Relaxed surfaces of MgMoO4 (P2/c)

Miller indices refer to the conventional cell with roughly a = 4.7 Å, b = 5.7 Å, c = 4.9 Å, beta = 90.1°. A slab's termination, or an adsorbate's site, needn't be the most stable one. Unless it was free, the lattice is the bulk crystal's, which may come from another functional.

A (010) slab (4 Mg, 4 Mo and 16 O atoms), relaxed in r2SCAN:
24
Lattice="4.69 0 0 0.0027 4.8849 0 0 0 24.5926" pbc="T T F"
O 1.227 2.78 7.266
O 3.467 4.548 7.266
Mg 0.001 1.221 7.854
Mo 2.347 3.664 8.3
O 1.309 0.238 8.857
O 3.383 2.205 8.857
O 1.315 2.697 10.037
O 3.379 4.631 10.037
Mo 2.346 1.221 10.544
Mg 0.002 3.664 11.268
O 1.152 0.466 11.618
O 3.54 1.977 11.618
O 1.153 2.908 12.974
O 3.541 4.419 12.974
Mg 0.001 1.221 13.324
Mo 2.347 3.664 14.049
O 1.314 0.254 14.556
O 3.378 2.188 14.556
O 1.31 2.68 15.736
O 3.384 4.647 15.736
Mo 2.346 1.221 16.293
Mg 0.002 3.664 16.739
O 1.226 0.337 17.327
O 3.466 2.105 17.327

A (010) slab with CO added as an adsorbate (1 C, 8 Mg, 8 Mo and 33 O atoms), relaxed in r2SCAN with the first 24 atoms held:
50
Lattice="-4.6873 4.8849 0 -4.6927 -4.8849 0 0 0 24.5926" pbc="T T F"
O -3.466 -2.105 6.016
O -5.916 -0.337 6.016
O -1.226 -0.337 6.016
O -3.463 2.78 6.016
Mg -4.692 -3.664 6.604
Mg -4.689 1.221 6.604
Mo -7.036 -1.221 7.05
Mo -2.346 -1.221 7.05
O -6 -2.68 7.607
O -8.071 0.238 7.607
O -3.381 0.238 7.607
O -5.997 2.205 7.607
O -3.378 -2.188 8.787
O -6.004 -0.254 8.787
O -1.314 -0.254 8.787
O -3.375 2.697 8.787
Mo -7.034 1.221 9.294
Mo -2.344 1.221 9.294
Mg -4.691 -1.221 10.018
Mg -4.688 3.664 10.018
O -5.843 -2.908 10.368
O -8.228 0.466 10.368
O -3.538 0.466 10.368
O -5.84 1.977 10.368
O -3.535 -1.968 11.718
O -5.842 -0.476 11.734
O -1.145 -0.46 11.732
O -3.541 2.902 11.722
Mg -4.694 -3.654 12.068
Mg -4.689 1.214 12.076
Mo -7.048 -1.226 12.802
Mo -2.341 -1.222 12.8
O -6.01 -2.706 13.31
O -8.069 0.26 13.287
O -3.366 0.258 13.314
O -6.008 2.183 13.296
O -3.392 -2.189 14.462
O -6.018 -0.24 14.489
O -1.297 -0.246 14.524
O -3.384 2.685 14.487
Mo -7.057 1.225 15.021
Mo -2.333 1.223 15.041
Mg -4.689 -1.205 15.475
Mg -4.673 3.637 15.589
O -5.927 -2.755 16.087
O -8.193 0.387 16.063
O -3.471 0.356 16.084
O -5.957 2.094 16.079
C -3.839 2.956 17.791
O -3.475 2.627 18.801

A (010) slab with CO added as an adsorbate (1 C, 8 Mg, 8 Mo and 33 O atoms), relaxed in r2SCAN with the first 24 atoms held:
50
Lattice="-4.6873 4.8849 0 -4.6927 -4.8849 0 0 0 24.5926" pbc="T T F"
O -3.466 -2.105 6.016
O -5.916 -0.337 6.016
O -1.226 -0.337 6.016
O -3.463 2.78 6.016
Mg -4.692 -3.664 6.604
Mg -4.689 1.221 6.604
Mo -7.036 -1.221 7.05
Mo -2.346 -1.221 7.05
O -6 -2.68 7.607
O -8.071 0.238 7.607
O -3.381 0.238 7.607
O -5.997 2.205 7.607
O -3.378 -2.188 8.787
O -6.004 -0.254 8.787
O -1.314 -0.254 8.787
O -3.375 2.697 8.787
Mo -7.034 1.221 9.294
Mo -2.344 1.221 9.294
Mg -4.691 -1.221 10.018
Mg -4.688 3.664 10.018
O -5.843 -2.908 10.368
O -8.228 0.466 10.368
O -3.538 0.466 10.368
O -5.84 1.977 10.368
O -3.537 -1.97 11.72
O -5.842 -0.473 11.73
O -1.146 -0.462 11.729
O -3.54 2.904 11.725
Mg -4.693 -3.658 12.071
Mg -4.689 1.216 12.073
Mo -7.043 -1.224 12.802
Mo -2.342 -1.221 12.799
O -6.009 -2.703 13.311
O -8.066 0.259 13.293
O -3.368 0.259 13.31
O -6.005 2.183 13.296
O -3.386 -2.194 14.469
O -6.007 -0.24 14.487
O -1.299 -0.244 14.507
O -3.381 2.686 14.496
Mo -7.043 1.225 15.027
Mo -2.335 1.222 15.043
Mg -4.687 -1.213 15.479
Mg -4.68 3.654 15.555
O -5.918 -2.769 16.084
O -3.464 0.344 16.081
O -8.175 0.37 16.063
O -5.935 2.102 16.073
O -3.894 3.017 17.838
C -3.407 2.448 18.682

A (010) slab with H2O added as an adsorbate (2 H, 8 Mg, 8 Mo and 33 O atoms), relaxed in r2SCAN with the first 24 atoms held:
51
Lattice="-4.6873 4.8849 0 -4.6927 -4.8849 0 0 0 24.5926" pbc="T T F"
O -3.466 -2.105 6.016
O -5.916 -0.337 6.016
O -1.226 -0.337 6.016
O -3.463 2.78 6.016
Mg -4.692 -3.664 6.604
Mg -4.689 1.221 6.604
Mo -7.036 -1.221 7.05
Mo -2.346 -1.221 7.05
O -6 -2.68 7.607
O -8.071 0.238 7.607
O -3.381 0.238 7.607
O -5.997 2.205 7.607
O -3.378 -2.188 8.787
O -6.004 -0.254 8.787
O -1.314 -0.254 8.787
O -3.375 2.697 8.787
Mo -7.034 1.221 9.294
Mo -2.344 1.221 9.294
Mg -4.691 -1.221 10.018
Mg -4.688 3.664 10.018
O -5.843 -2.908 10.368
O -8.228 0.466 10.368
O -3.538 0.466 10.368
O -5.84 1.977 10.368
O -3.552 -1.988 11.742
O -5.838 -0.455 11.716
O -1.163 -0.479 11.711
O -3.541 2.927 11.742
Mg -4.689 -3.678 12.063
Mg -4.694 1.236 12.079
Mo -7.009 -1.219 12.806
Mo -2.349 -1.221 12.8
O -6.008 -2.71 13.276
O -8.068 0.268 13.316
O -3.379 0.257 13.288
O -6.026 2.183 13.327
O -6.014 -0.267 14.48
O -1.321 -0.277 14.456
O -3.373 2.67 14.484
O -3.426 -2.22 14.56
Mo -7.095 1.188 15.038
Mo -2.345 1.202 15.014
Mg -4.735 3.596 15.455
Mg -4.746 -1.208 15.669
O -5.898 -2.868 16.061
O -8.165 0.253 16.096
O -3.438 0.347 16.078
O -5.928 2.034 16.095
H -5.435 0.466 17.423
O -5.522 -0.497 17.501
H -6.469 -0.657 17.583

A (010) slab (8 Mg, 8 Mo and 32 O atoms), relaxed in HSE06+D4 with the first 24 atoms held:
48
Lattice="-4.6873 4.8849 0 -4.6927 -4.8849 0 0 0 24.5926" pbc="T T F"
O -3.466 -2.105 6.016
O -5.916 -0.337 6.016
O -1.226 -0.337 6.016
O -3.463 2.78 6.016
Mg -4.692 -3.664 6.604
Mg -4.689 1.221 6.604
Mo -7.036 -1.221 7.05
Mo -2.346 -1.221 7.05
O -6 -2.68 7.607
O -8.071 0.238 7.607
O -3.381 0.238 7.607
O -5.997 2.205 7.607
O -3.378 -2.188 8.787
O -6.004 -0.254 8.787
O -1.314 -0.254 8.787
O -3.375 2.697 8.787
Mo -7.034 1.221 9.294
Mo -2.344 1.221 9.294
Mg -4.691 -1.221 10.018
Mg -4.688 3.664 10.018
O -5.843 -2.908 10.368
O -8.228 0.466 10.368
O -3.538 0.466 10.368
O -5.84 1.977 10.368
O -3.533 -1.972 11.711
O -5.848 -0.471 11.711
O -1.158 -0.471 11.711
O -3.53 2.913 11.711
Mg -4.692 -3.664 12.063
Mg -4.689 1.221 12.063
Mo -7.036 -1.221 12.767
Mo -2.346 -1.221 12.767
O -6.014 -2.689 13.266
O -8.058 0.247 13.266
O -3.368 0.247 13.266
O -6.011 2.196 13.266
O -3.378 -2.21 14.435
O -6.003 -0.233 14.435
O -1.313 -0.233 14.435
O -3.376 2.675 14.435
Mo -7.034 1.221 14.982
Mo -2.344 1.221 14.982
Mg -4.691 -1.221 15.416
Mg -4.688 3.664 15.416
O -5.927 -2.788 16.004
O -8.144 0.345 16.004
O -3.454 0.345 16.004
O -5.924 2.097 16.004

A (010) slab with CO added as an adsorbate (1 C, 8 Mg, 8 Mo and 33 O atoms), relaxed in HSE06+D4 with the first 24 atoms held:
50
Lattice="-4.6873 4.8849 0 -4.6927 -4.8849 0 0 0 24.5926" pbc="T T F"
O -3.466 -2.105 6.016
O -5.916 -0.337 6.016
O -1.226 -0.337 6.016
O -3.463 2.78 6.016
Mg -4.692 -3.664 6.604
Mg -4.689 1.221 6.604
Mo -7.036 -1.221 7.05
Mo -2.346 -1.221 7.05
O -6 -2.68 7.607
O -8.071 0.238 7.607
O -3.381 0.238 7.607
O -5.997 2.205 7.607
O -3.378 -2.188 8.787
O -6.004 -0.254 8.787
O -1.314 -0.254 8.787
O -3.375 2.697 8.787
Mo -7.034 1.221 9.294
Mo -2.344 1.221 9.294
Mg -4.691 -1.221 10.018
Mg -4.688 3.664 10.018
O -5.843 -2.908 10.368
O -8.228 0.466 10.368
O -3.538 0.466 10.368
O -5.84 1.977 10.368
O -3.528 -1.964 11.7
O -5.849 -0.48 11.716
O -1.152 -0.466 11.714
O -3.534 2.907 11.704
Mg -4.694 -3.656 12.055
Mg -4.689 1.215 12.062
Mo -7.048 -1.226 12.766
Mo -2.342 -1.222 12.763
O -8.061 0.251 13.245
O -6.016 -2.697 13.266
O -3.36 0.249 13.268
O -6.014 2.191 13.253
O -3.386 -2.195 14.408
O -6.019 -0.236 14.433
O -3.379 2.679 14.429
O -1.3 -0.24 14.462
Mo -7.052 1.225 14.956
Mo -2.332 1.222 14.972
Mg -4.688 -1.207 15.39
Mg -4.675 3.641 15.492
O -5.935 -2.767 16.006
O -8.177 0.392 15.985
O -3.458 0.36 16.001
O -5.96 2.088 15.999
C -3.859 2.993 17.747
O -3.503 2.673 18.757

A (010) slab with H2O added as an adsorbate (2 H, 8 Mg, 8 Mo and 33 O atoms), relaxed in HSE06+D4 with the first 24 atoms held:
51
Lattice="-4.6873 4.8849 0 -4.6927 -4.8849 0 0 0 24.5926" pbc="T T F"
O -3.466 -2.105 6.016
O -5.916 -0.337 6.016
O -1.226 -0.337 6.016
O -3.463 2.78 6.016
Mg -4.692 -3.664 6.604
Mg -4.689 1.221 6.604
Mo -7.036 -1.221 7.05
Mo -2.346 -1.221 7.05
O -6 -2.68 7.607
O -8.071 0.238 7.607
O -3.381 0.238 7.607
O -5.997 2.205 7.607
O -3.378 -2.188 8.787
O -6.004 -0.254 8.787
O -1.314 -0.254 8.787
O -3.375 2.697 8.787
Mo -7.034 1.221 9.294
Mo -2.344 1.221 9.294
Mg -4.691 -1.221 10.018
Mg -4.688 3.664 10.018
O -5.843 -2.908 10.368
O -8.228 0.466 10.368
O -3.538 0.466 10.368
O -5.84 1.977 10.368
O -3.546 -1.983 11.724
O -5.845 -0.461 11.698
O -1.17 -0.484 11.693
O -3.534 2.931 11.724
Mg -4.689 -3.677 12.05
Mg -4.693 1.235 12.067
Mo -7.009 -1.22 12.769
Mo -2.349 -1.221 12.763
O -6.016 -2.701 13.232
O -3.371 0.248 13.245
O -8.061 0.26 13.27
O -6.032 2.192 13.282
O -6.017 -0.26 14.42
O -1.323 -0.273 14.399
O -3.369 2.664 14.428
O -3.42 -2.228 14.5
Mo -2.344 1.201 14.947
Mo -7.094 1.187 14.969
Mg -4.734 3.593 15.371
Mg -4.743 -1.21 15.581
O -5.908 -2.873 15.981
O -8.154 0.262 16.015
O -3.427 0.354 15.997
O -5.936 2.025 16.014
H -5.422 0.456 17.345
O -5.505 -0.506 17.42
H -6.447 -0.671 17.514
